Relaxed structures: P63mc GaN(11-20) on I-4 ZnGa2S4(100)

2 cells of GaN(11-20) on 1 of ZnGa2S4(100), with [1-100] along [010]; the film is strained by −0.3% and −4.2% in the plane and +1.9% along its normal. The learned potential PET-MAD placed the film on the substrate, for up to three pairs of terminations. DFT then relaxed up to 6 Å on each side of the interface, with the rest of the substrate held and the rest of the film rigid, and the same atoms of each slab alone.

The interface (62 Ga, 48 N, 28 S and 7 Zn atoms), relaxed in r2SCAN+rVV10:
145
Lattice="5.2788 0 0 0 10.3367 0 0 0 51.84" pbc="T T F"
S 1.373 1.212 6.66
S 3.924 3.956 6.772
Ga 2.604 2.518 7.9
Zn 0.304 0.399 8.383
Ga 4.95 4.748 8.495
S 3.95 6.545 9.412
S 3.9 1.396 9.519
S 1.371 3.785 9.504
S 1.383 8.983 9.456
Zn 2.616 5.214 10.838
Ga 0.016 7.769 10.812
Ga 2.666 10.332 10.803
S 1.312 1.339 12.076
S 4.01 3.832 12.115
S 3.907 8.981 12.149
S 1.33 6.544 12.211
Zn 0 0 13.454
Ga 2.639 2.584 13.454
Ga 0 5.168 13.454
S 3.942 6.524 14.714
S 3.976 1.356 14.834
S 1.26 3.813 14.791
S 1.38 8.981 14.757
Ga 2.639 0 16.094
Zn 2.639 5.168 16.094
Ga 0 7.753 16.094
S 1.302 1.356 17.354
S 4.019 3.813 17.396
S 3.899 8.981 17.431
S 1.337 6.524 17.474
Zn 0 0 18.733
Ga 2.639 2.584 18.733
Ga 0 5.168 18.733
S 3.934 6.521 19.985
S 1.38 8.979 20.025
S 3.958 1.337 20.12
S 1.276 3.831 20.078
Ga 5.266 7.762 21.347
Zn 2.67 5.188 21.4
Ga 2.615 10.317 21.394
S 1.319 1.403 22.634
S 4.008 3.746 22.684
S 3.911 8.963 22.718
S 1.318 6.572 22.769
Ga 0.28 4.85 23.806
Zn 5.057 0.32 23.878
Ga 2.671 2.484 24.221
S 1.792 4.248 25.283
S 3.509 0.823 25.394
N 0.882 1.191 27.297
N 4.233 3.769 27.266
N 0.835 6.355 27.294
N 4.281 8.935 27.298
Ga 4.422 1.913 27.367
Ga 0.655 4.503 27.459
Ga 4.463 7.126 27.544
Ga 0.668 9.724 27.541
N 3.496 1.194 28.923
Ga 1.692 1.833 28.898
N 1.63 3.768 28.938
Ga 3.433 4.394 28.886
N 3.456 6.34 28.95
Ga 1.669 6.992 28.903
Ga 3.444 9.602 28.909
N 1.66 8.93 28.955
N 4.273 3.776 30.546
N 0.852 1.19 30.552
Ga 4.322 1.838 30.551
Ga 0.801 4.419 30.565
N 0.833 6.359 30.556
Ga 4.306 7.002 30.578
N 4.283 8.942 30.553
Ga 0.81 9.592 30.582
N 3.48 1.19 32.17
Ga 1.673 1.835 32.17
N 1.643 3.772 32.176
Ga 3.449 4.413 32.168
N 3.469 6.352 32.181
Ga 1.666 7 32.172
N 1.652 8.937 32.182
Ga 3.454 9.591 32.172
N 0.834 1.189 33.791
Ga 4.307 1.835 33.791
N 4.286 3.774 33.792
Ga 0.813 4.419 33.792
N 0.834 6.358 33.791
Ga 4.307 7.003 33.791
N 4.286 8.942 33.792
Ga 0.813 9.587 33.792
N 3.474 1.189 35.412
Ga 1.667 1.835 35.412
N 1.647 3.774 35.413
Ga 3.452 4.419 35.413
N 3.474 6.358 35.412
Ga 1.667 7.003 35.412
N 1.647 8.942 35.413
Ga 3.452 9.587 35.413
N 0.834 1.189 37.033
Ga 4.307 1.835 37.033
N 4.286 3.774 37.034
Ga 0.813 4.419 37.034
N 0.834 6.358 37.033
Ga 4.307 7.003 37.033
N 4.286 8.942 37.034
Ga 0.813 9.587 37.034
N 3.474 1.189 38.655
Ga 1.667 1.835 38.655
N 1.647 3.774 38.656
Ga 3.452 4.419 38.656
N 3.474 6.358 38.655
Ga 1.667 7.003 38.655
N 1.647 8.942 38.656
Ga 3.452 9.587 38.656
N 0.834 1.189 40.276
Ga 4.307 1.835 40.276
N 4.286 3.774 40.277
Ga 0.813 4.419 40.277
N 0.834 6.358 40.276
Ga 4.307 7.003 40.276
N 4.286 8.942 40.277
Ga 0.813 9.587 40.277
N 3.483 1.197 41.901
Ga 1.676 1.843 41.875
N 1.638 3.781 41.9
Ga 3.445 4.427 41.876
N 3.483 6.366 41.901
Ga 1.676 7.011 41.875
N 1.638 8.95 41.9
Ga 3.445 9.596 41.876
N 0.838 1.19 43.512
N 4.282 3.775 43.512
Ga 0.796 4.421 43.55
N 0.838 6.358 43.512
N 4.282 8.943 43.512
Ga 0.796 9.589 43.55
Ga 4.325 1.837 43.551
Ga 4.325 7.005 43.551
Ga 1.843 1.974 44.934
Ga 3.278 4.558 44.934
Ga 1.843 7.142 44.934
Ga 3.278 9.726 44.934
N 3.506 1.193 45.165
N 1.615 3.779 45.164
N 3.506 6.362 45.165
N 1.615 8.947 45.164

The strained slab of P63mc GaN(11-20) alone (48 Ga and 48 N atoms), relaxed in r2SCAN+rVV10:
96
Lattice="5.2788 0 0 0 10.3367 0 0 0 32" pbc="T T F"
N 0.863 1.187 7.062
N 4.261 3.772 7.062
N 0.863 6.356 7.062
N 4.261 8.94 7.062
Ga 4.477 1.965 7.277
Ga 0.647 4.549 7.277
Ga 4.477 7.133 7.277
Ga 0.647 9.717 7.277
N 3.477 1.184 8.711
Ga 1.685 1.832 8.671
N 1.648 3.768 8.711
Ga 3.44 4.416 8.672
N 3.477 6.352 8.711
Ga 1.685 7 8.671
N 1.648 8.936 8.711
Ga 3.439 9.584 8.672
N 0.845 1.193 10.326
Ga 4.317 1.839 10.345
N 4.279 3.777 10.326
Ga 0.808 4.423 10.345
N 0.845 6.362 10.326
Ga 4.317 7.008 10.344
N 4.279 8.946 10.326
Ga 0.808 9.592 10.345
N 3.475 1.188 11.95
Ga 1.67 1.835 11.945
Ga 3.453 4.419 11.945
N 3.475 6.356 11.95
Ga 1.67 7.003 11.945
Ga 3.453 9.587 11.945
N 1.649 3.772 11.95
N 1.649 8.94 11.95
N 0.836 1.19 13.564
Ga 4.308 1.835 13.564
N 4.288 3.775 13.565
Ga 0.814 4.419 13.565
N 0.836 6.358 13.564
Ga 4.308 7.004 13.564
N 4.288 8.943 13.565
Ga 0.814 9.588 13.565
N 3.475 1.19 15.185
Ga 1.669 1.835 15.185
N 1.648 3.775 15.186
Ga 3.453 4.419 15.186
N 3.475 6.358 15.185
Ga 1.669 7.004 15.185
N 1.648 8.943 15.186
Ga 3.453 9.588 15.186
N 0.836 1.19 16.807
Ga 4.308 1.835 16.807
N 4.288 3.775 16.808
Ga 0.814 4.419 16.808
N 0.836 6.358 16.807
Ga 4.308 7.004 16.807
N 4.288 8.943 16.808
Ga 0.814 9.588 16.808
N 3.475 1.19 18.428
Ga 1.669 1.835 18.428
N 1.648 3.775 18.429
Ga 3.453 4.419 18.429
N 3.475 6.358 18.428
Ga 1.669 7.004 18.428
N 1.648 8.943 18.429
Ga 3.453 9.588 18.429
N 0.836 1.19 20.049
Ga 4.308 1.835 20.05
N 0.836 6.358 20.049
Ga 4.308 7.004 20.05
N 4.288 3.775 20.05
Ga 0.814 4.419 20.05
N 4.288 8.943 20.05
Ga 0.814 9.588 20.05
Ga 1.677 1.843 21.648
Ga 3.446 4.428 21.649
Ga 1.677 7.012 21.648
Ga 3.446 9.596 21.649
N 3.484 1.198 21.674
N 1.639 3.782 21.674
N 3.484 6.367 21.674
N 1.639 8.951 21.674
N 0.839 1.191 23.285
Ga 4.326 1.838 23.324
N 4.284 3.775 23.286
Ga 0.797 4.422 23.323
N 0.839 6.359 23.285
Ga 4.326 7.006 23.324
N 4.284 8.944 23.286
Ga 0.797 9.59 23.323
Ga 1.845 1.975 24.707
Ga 3.28 4.559 24.707
Ga 1.845 7.143 24.707
Ga 3.28 9.727 24.707
N 3.507 1.194 24.938
N 1.616 3.779 24.937
N 3.507 6.362 24.938
N 1.616 8.948 24.937
